Relaxed crystal structures

CaBiO(PO4) (P-1), relaxed in r2SCAN+rVV10:
{"group": "P-1", "cell": {"a": 6.88, "b": 5.508, "c": 6.64, "alpha": 100.48, "beta": 106.18, "gamma": 108.84}, "sites": [["Ca", "2i", 0.3238, 0.1728, 0.1082], ["Bi", "2i", 0.0455, 0.6007, 0.2712], ["P", "2i", 0.3779, 0.1982, 0.6649], ["O", "2i", 0.222, 0.0867, 0.4224], ["O", "2i", 0.6079, 0.3843, 0.6818], ["O", "2i", 0.3043, 0.3838, 0.8056], ["O", "2i", 0.3851, -0.0276, 0.7676], ["O", "2i", -0.0365, 0.2466, -0.0019]]}

CaBiSiO4Cl (P2/c), relaxed in r2SCAN+rVV10:
{"group": "P2/c", "cell": {"a": 6.231, "b": 6.248, "c": 6.992, "beta": 119.1}, "sites": [["Ca", "2e", 0, 0.3793, 0.25], ["Bi", "2f", 0.5, 0.8636, 0.25], ["Si", "2e", 0, 0.8696, 0.25], ["O", "4g", 0.0587, 0.2822, 0.5936], ["O", "4g", 0.2432, 0.0277, 0.3725], ["Cl", "2b", 0.5, 0.5, 0]]}

CaBi(PO4)Cl2 (P-1), relaxed in r2SCAN+rVV10:
{"group": "P-1", "cell": {"a": 8.616, "b": 6.174, "c": 7.022, "alpha": 88.58, "beta": 111.72, "gamma": 110.26}, "sites": [["Ca", "2i", 0.0262, 0.3773, 0.2759], ["Bi", "2i", 0.3439, 0.0249, 0.1744], ["P", "2i", -0.0007, 0.859, 0.2431], ["O", "2i", 0.0418, 0.7322, 0.0881], ["O", "2i", -0.0077, 0.7074, 0.4145], ["O", "2i", 0.1616, 0.0955, 0.3166], ["O", "2i", -0.1703, 0.9176, 0.1432], ["Cl", "2i", 0.348, 0.6919, -0.0699], ["Cl", "2i", 0.3892, 0.6906, 0.4341]]}

CaBi(PO4)Cl2 (P-1), relaxed in r2SCAN+rVV10:
{"group": "P-1", "cell": {"a": 8.622, "b": 6.248, "c": 7.08, "alpha": 88.05, "beta": 112.63, "gamma": 112.2}, "sites": [["Bi", "2i", 0.025, 0.3616, 0.2711], ["Ca", "2i", 0.3667, 0.0511, 0.1817], ["P", "2i", -0.0005, 0.8607, 0.2402], ["O", "2i", 0.0272, 0.7201, 0.0875], ["O", "2i", -0.007, 0.7074, 0.4148], ["O", "2i", 0.1694, 0.0954, 0.3186], ["O", "2i", -0.1667, 0.9236, 0.1444], ["Cl", "2i", 0.3487, 0.7017, -0.0695], ["Cl", "2i", 0.3838, 0.6888, 0.4352]]}

CaBi(PO4)Cl2 (P21), relaxed in r2SCAN+rVV10:
{"group": "P2_1", "cell": {"a": 7.951, "b": 6.91, "c": 6.152, "beta": 110.84}, "sites": [["Ca", "2a", 0.0426, 0.258, 0.3844], ["Bi", "2a", 0.3416, -0.0011, 0.0269], ["P", "2a", 0.0197, 0.2712, 0.8707], ["O", "2a", 0.0449, 0.0812, 0.7456], ["O", "2a", 0.015, 0.4364, 0.7069], ["O", "2a", 0.1852, 0.2668, 0.1021], ["O", "2a", -0.1482, 0.268, 0.9396], ["Cl", "2a", 0.3388, -0.2575, 0.6965], ["Cl", "2a", 0.4074, 0.2233, 0.6814]]}

CaBi(PO4)Cl2 (C2), relaxed in r2SCAN+rVV10:
{"group": "C2", "cell": {"a": 14.882, "b": 6.107, "c": 6.963, "beta": 92.23}, "sites": [["Ca", "2a", 0, 0.373, 0], ["Ca", "2b", 0, 0.6297, 0.5], ["P", "2a", 0, 0.8782, 0], ["P", "2b", 0, 0.1433, 0.5], ["Bi", "4c", 0.1746, 0.8905, 0.2473], ["O", "4c", 0.0156, 0.7276, 0.176], ["O", "4c", 0.0834, 0.0299, 0.0017], ["O", "4c", 0.0821, -0.0154, 0.4858], ["O", "4c", -0.0075, 0.2913, 0.3236], ["Cl", "4c", 0.1836, 0.5403, -0.0143], ["Cl", "4c", 0.1849, 0.5214, 0.47]]}

CaBi(AsO4)Cl2 (P-1), relaxed in r2SCAN+rVV10:
{"group": "P-1", "cell": {"a": 8.592, "b": 6.378, "c": 7.131, "alpha": 89.71, "beta": 110.97, "gamma": 110.8}, "sites": [["Ca", "2i", 0.0326, 0.3881, 0.2741], ["Bi", "2i", 0.3492, 0.0167, 0.1759], ["As", "2i", -0.0091, 0.861, 0.242], ["O", "2i", 0.0493, 0.728, 0.0829], ["O", "2i", -0.01, 0.7009, 0.4258], ["O", "2i", 0.1696, 0.1154, 0.3083], ["O", "2i", -0.1943, 0.9212, 0.1379], ["Cl", "2i", 0.3461, 0.6864, -0.0716], ["Cl", "2i", 0.3919, 0.6967, 0.4347]]}

Ca2Bi2(PO4)3Cl (P1), relaxed in r2SCAN+rVV10:
{"group": "P1", "cell": {"a": 6.786, "b": 6.687, "c": 6.524, "alpha": 90.02, "beta": 103.15, "gamma": 93.36}, "sites": [["Bi", "1a", 0.282, 0.159, 0.1], ["Ca", "1a", 0.1715, 0.6622, 0.3868], ["Bi", "1a", 0.7133, 0.853, 0.9238], ["Ca", "1a", 0.7795, 0.3861, 0.6149], ["Cl", "1a", 0.3241, 0.283, 0.4951], ["P", "1a", 0.1989, 0.6815, 0.9166], ["O", "1a", 0.2854, 0.5215, 0.076], ["O", "1a", 0.0642, 0.8053, 0.0309], ["O", "1a", 0.075, 0.5937, 0.7079], ["O", "1a", 0.3605, 0.8363, 0.8684], ["P", "1a", 0.6436, 0.8726, 0.4302], ["O", "1a", 0.734, 1.0475, 0.5794], ["O", "1a", 0.622, 0.6881, 0.5673], ["O", "1a", 0.4219, 0.9046, 0.3105], ["O", "1a", 0.7836, 0.833, 0.281], ["P", "1a", 0.7831, 0.3485, 0.0876], ["O", "1a", 0.7014, 0.5152, 0.9336], ["O", "1a", 0.9173, 0.2282, 0.9768], ["O", "1a", 0.8926, 0.4273, 0.3033], ["O", "1a", 0.6044, 0.1993, 0.104]]}

Ca2Bi2(PO4)3Cl (P1), relaxed in r2SCAN+rVV10:
{"group": "P1", "cell": {"a": 8.092, "b": 6.147, "c": 6.912, "alpha": 92.09, "beta": 126.64, "gamma": 93.03}, "sites": [["Ca", "1a", 0.031, 0.376, 0.266], ["Ca", "1a", 1.0232, 0.6234, 0.7403], ["Bi", "1a", 0.5722, 0.1514, 0.6383], ["Bi", "1a", 0.5915, 0.891, 0.1543], ["P", "1a", 0.0655, 0.862, 0.2753], ["P", "1a", 1.0054, 0.1168, 0.7304], ["P", "1a", 0.5373, 0.3872, 0.1268], ["O", "1a", 0.0419, 0.6946, 0.0905], ["O", "1a", 1.1172, 0.7419, 0.4906], ["O", "1a", 0.2239, 0.0637, 0.3521], ["O", "1a", 0.8564, -0.024, 0.1488], ["O", "1a", 0.9332, 0.2625, 0.8555], ["O", "1a", 0.0298, 0.2671, 0.5783], ["O", "1a", 0.8128, 0.9345, 0.5631], ["O", "1a", 0.1859, 0.9902, 0.8995], ["O", "1a", 0.5398, 0.2265, 0.9496], ["O", "1a", 0.5526, 0.2282, 0.3061], ["O", "1a", 0.3558, 0.523, 1.0152], ["O", "1a", 0.7352, 0.5468, 0.2594], ["Cl", "1a", 0.5195, 0.5611, 0.6159]]}

Ca2Bi2SiO4(PO4)2 (P1), relaxed in r2SCAN+rVV10:
{"group": "P1", "cell": {"a": 6.543, "b": 6.357, "c": 6.588, "alpha": 95.77, "beta": 102.4, "gamma": 89.86}, "sites": [["Bi", "1a", 0.275, 0.165, 0.11], ["Ca", "1a", 0.0751, 0.6738, 0.3947], ["Ca", "1a", 0.6102, 0.7631, 0.9569], ["Bi", "1a", 0.7566, 0.3004, 0.6198], ["P", "1a", 0.127, 0.6751, 0.9159], ["O", "1a", 0.2856, 0.521, 0.0235], ["O", "1a", -0.0225, 0.7555, 0.0527], ["O", "1a", 0.0039, 0.5696, 0.7012], ["O", "1a", 0.2553, 0.8652, 0.8691], ["P", "1a", 0.547, 0.7891, 0.4622], ["O", "1a", 0.642, -0.0549, 0.6549], ["O", "1a", 0.4717, 0.5861, 0.541], ["O", "1a", 0.3469, 0.8932, 0.3429], ["O", "1a", 0.7061, 0.7339, 0.3273], ["Si", "1a", 0.8006, 0.2594, 0.0658], ["O", "1a", 0.6687, 0.417, 0.9038], ["O", "1a", 0.9516, 0.1673, 0.9017], ["O", "1a", 0.9695, 0.3348, 0.2781], ["O", "1a", 0.6229, 0.1088, 0.1156]]}

Ca2Bi2(PO4)3Cl (P1), relaxed in r2SCAN+rVV10:
{"group": "P1", "cell": {"a": 9.377, "b": 6.895, "c": 4.746, "alpha": 88.94, "beta": 95.35, "gamma": 91.52}, "sites": [["Ca", "1a", 0.17, 0.24, 0.164], ["Ca", "1a", 0.7208, 0.2257, 0.1866], ["Bi", "1a", 0.5201, 0.6997, 0.9613], ["Bi", "1a", 1.0288, 0.7351, 0.9217], ["Cl", "1a", 0.4404, 0.3039, 0.9086], ["P", "1a", 0.9473, 0.2339, 0.6716], ["P", "1a", 0.2643, 0.7364, 0.4216], ["P", "1a", 0.7542, 0.7309, 0.4217], ["O", "1a", 0.7888, 0.2216, 0.7264], ["O", "1a", 0.9547, 0.2372, 0.3503], ["O", "1a", 1.0359, 0.0651, 0.809], ["O", "1a", 1.0276, 0.4119, 0.8091], ["O", "1a", 0.428, 0.7193, 0.4169], ["O", "1a", 0.9161, 0.7408, 0.416], ["O", "1a", 0.2398, 0.7381, 0.7398], ["O", "1a", 0.7233, 0.7206, 0.7337], ["O", "1a", 0.1866, 0.5634, 0.2703], ["O", "1a", 0.2076, 0.9187, 0.2657], ["O", "1a", 0.6842, 0.5504, 0.2593], ["O", "1a", 0.6785, 0.9013, 0.2543]]}

Ca2Bi2(PO4)3Cl (P1), relaxed in r2SCAN+rVV10:
{"group": "P1", "cell": {"a": 6.596, "b": 6.754, "c": 6.508, "alpha": 90.73, "beta": 102.99, "gamma": 92.71}, "sites": [["Ca", "1a", 0.282, 0.159, 0.1], ["Ca", "1a", 0.2212, 0.6597, 0.3875], ["Bi", "1a", 0.7353, 0.8694, 0.9458], ["Bi", "1a", 0.7899, 0.3699, 0.5876], ["Cl", "1a", 0.3397, 0.2586, 0.5354], ["P", "1a", 0.2041, 0.6738, 0.8878], ["O", "1a", 0.271, 0.5151, 0.0499], ["O", "1a", 0.0914, 0.8312, -0.0055], ["O", "1a", 0.0537, 0.5883, 0.682], ["O", "1a", 0.3753, 0.7814, 0.7995], ["P", "1a", 0.677, 0.8382, 0.4184], ["O", "1a", 0.7494, 0.9735, 0.6149], ["O", "1a", 0.6145, 0.6282, 0.4886], ["O", "1a", 0.4736, 0.898, 0.2752], ["O", "1a", 0.8589, 0.8345, 0.3062], ["P", "1a", 0.8027, 0.3469, 0.0736], ["O", "1a", 0.7429, 0.5156, 0.914], ["O", "1a", 0.9308, 0.2068, 0.9669], ["O", "1a", 0.9287, 0.4298, 0.2865], ["O", "1a", 0.6153, 0.2225, 0.1054]]}

Ca2Bi2(PO4)3Cl (P1), relaxed in r2SCAN:
{"group": "P1", "cell": {"a": 6.826, "b": 6.661, "c": 6.597, "alpha": 90.53, "beta": 104.01, "gamma": 93.89}, "sites": [["Ca", "1a", 0.282, 0.159, 0.1], ["Bi", "1a", 0.2226, 0.6453, 0.43], ["Bi", "1a", 0.7303, 0.8732, 0.967], ["Ca", "1a", 0.7814, 0.3884, 0.6338], ["Cl", "1a", 0.3389, 0.2891, 0.545], ["P", "1a", 0.2034, 0.6924, 0.9463], ["O", "1a", 0.2811, 0.5362, 0.1168], ["O", "1a", 0.076, 0.8317, 0.0464], ["O", "1a", 0.0801, 0.5852, 0.7454], ["O", "1a", 0.3701, 0.8312, 0.8899], ["P", "1a", 0.6481, 0.88, 0.4519], ["O", "1a", 0.7476, 1.043, 0.6161], ["O", "1a", 0.6072, 0.6834, 0.5664], ["O", "1a", 0.4354, 0.9263, 0.329], ["O", "1a", 0.792, 0.8428, 0.3097], ["P", "1a", 0.8022, 0.3539, 0.1106], ["O", "1a", 0.7385, 0.5269, 0.9594], ["O", "1a", 0.9376, 0.2253, 1.0124], ["O", "1a", 0.9156, 0.436, 0.3305], ["O", "1a", 0.6162, 0.2179, 0.1221]]}

Ca2Bi2(PO4)3Cl (Cm), relaxed in r2SCAN:
{"group": "Cm", "cell": {"a": 9.292, "b": 13.989, "c": 6.276, "beta": 131.58}, "sites": [["Ca", "2a", 0, 0, 0], ["Ca", "2a", 0.4651, 0, 0.0415], ["Bi", "4b", 0.0025, 0.2592, 0.7671], ["P", "2a", 0.5056, 0, 0.5655], ["P", "4b", 0.0012, 0.242, 0.2401], ["O", "2a", 0.3239, 0, 0.2516], ["O", "2a", 0.6777, 0, 0.5845], ["O", "4b", 0.0086, 0.4154, 0.7299], ["O", "4b", 0.1817, 0.2436, 0.5586], ["O", "4b", 0.3275, 0.258, 0.22], ["O", "4b", 0.4954, 0.169, 0.0862], ["O", "4b", 0.4987, 0.3434, 0.0831], ["Cl", "2a", 0.0509, 0, 0.5911]]}

Ca2Bi2(AsO4)(PO4)2Cl (P1), relaxed in r2SCAN:
{"group": "P1", "cell": {"a": 6.861, "b": 6.746, "c": 6.699, "alpha": 90.97, "beta": 103.59, "gamma": 93.52}, "sites": [["Ca", "1a", 0.282, 0.159, 0.1], ["Bi", "1a", 0.2427, 0.6547, 0.4303], ["Bi", "1a", 0.7309, 0.885, 0.9565], ["Ca", "1a", 0.7956, 0.398, 0.6326], ["Cl", "1a", 0.3546, 0.3021, 0.5348], ["P", "1a", 0.209, 0.7001, 0.9479], ["O", "1a", 0.2845, 0.5469, 0.1182], ["O", "1a", 0.0779, 0.8377, 0.043], ["O", "1a", 0.093, 0.5918, 0.7499], ["O", "1a", 0.3771, 0.8378, 0.8976], ["P", "1a", 0.6508, 0.8904, 0.44], ["O", "1a", 0.7524, 0.0527, 0.5975], ["O", "1a", 0.6149, 0.6947, 0.553], ["O", "1a", 0.4347, 0.9335, 0.3291], ["O", "1a", 0.7848, 0.8509, 0.2901], ["As", "1a", 0.8052, 0.3671, 0.1049], ["O", "1a", 0.7279, 0.5478, 0.9383], ["O", "1a", 0.9482, 0.2309, -0.0123], ["O", "1a", 0.9293, 0.451, 0.3414], ["O", "1a", 0.6088, 0.2099, 0.1106]]}

CaBi(PO4)Cl2 (P-1), relaxed in r2SCAN:
{"group": "P-1", "cell": {"a": 8.765, "b": 6.413, "c": 6.979, "alpha": 88.23, "beta": 110.96, "gamma": 111.19}, "sites": [["Ca", "2i", 0.0473, 0.3918, 0.2888], ["Bi", "2i", 0.3335, 0.0237, 0.1697], ["P", "2i", -0.0105, 0.8424, 0.232], ["O", "2i", 0.0512, 0.736, 0.0853], ["O", "2i", -0.0112, 0.6961, 0.4066], ["O", "2i", 0.1359, 0.082, 0.3034], ["O", "2i", -0.1899, 0.8579, 0.118], ["Cl", "2i", 0.3286, 0.7324, -0.1025], ["Cl", "2i", 0.3983, 0.6938, 0.4214]]}

CaBiO(PO4) (P21/c), relaxed in r2SCAN+rVV10:
{"group": "P2_1/c", "cell": {"a": 5.606, "b": 11.42, "c": 7.724, "beta": 109.95}, "sites": [["Ca", "4e", 0.0522, -0.0961, 0.1978], ["Bi", "4e", 0.543, 0.0965, 0.1778], ["P", "4e", 0.3223, 0.1468, 0.517], ["O", "4e", 0.233, 0.0812, 0.3316], ["O", "4e", 0.2609, 0.0709, 0.6633], ["O", "4e", 0.1852, 0.2653, 0.5022], ["O", "4e", 0.6078, 0.1729, 0.5737], ["O", "4e", 0.7294, 0.0222, -0.0126]]}

CaBiO(PO4) (P21/c), relaxed in r2SCAN+rVV10:
{"group": "P2_1/c", "cell": {"a": 8.935, "b": 8.132, "c": 6.473, "beta": 111.02}, "sites": [["Ca", "4e", 0.1031, 0.1732, 0.4128], ["Bi", "4e", 0.5034, 0.6435, 0.1977], ["P", "4e", 0.1959, 0.5638, 0.4666], ["O", "4e", 0.2253, 0.4488, 0.6699], ["O", "4e", 0.1239, 0.4616, 0.2531], ["O", "4e", 0.3656, 0.6284, 0.4913], ["O", "4e", 0.0851, 0.7061, 0.4624], ["O", "4e", 0.385, 0.3115, 0.0522]]}
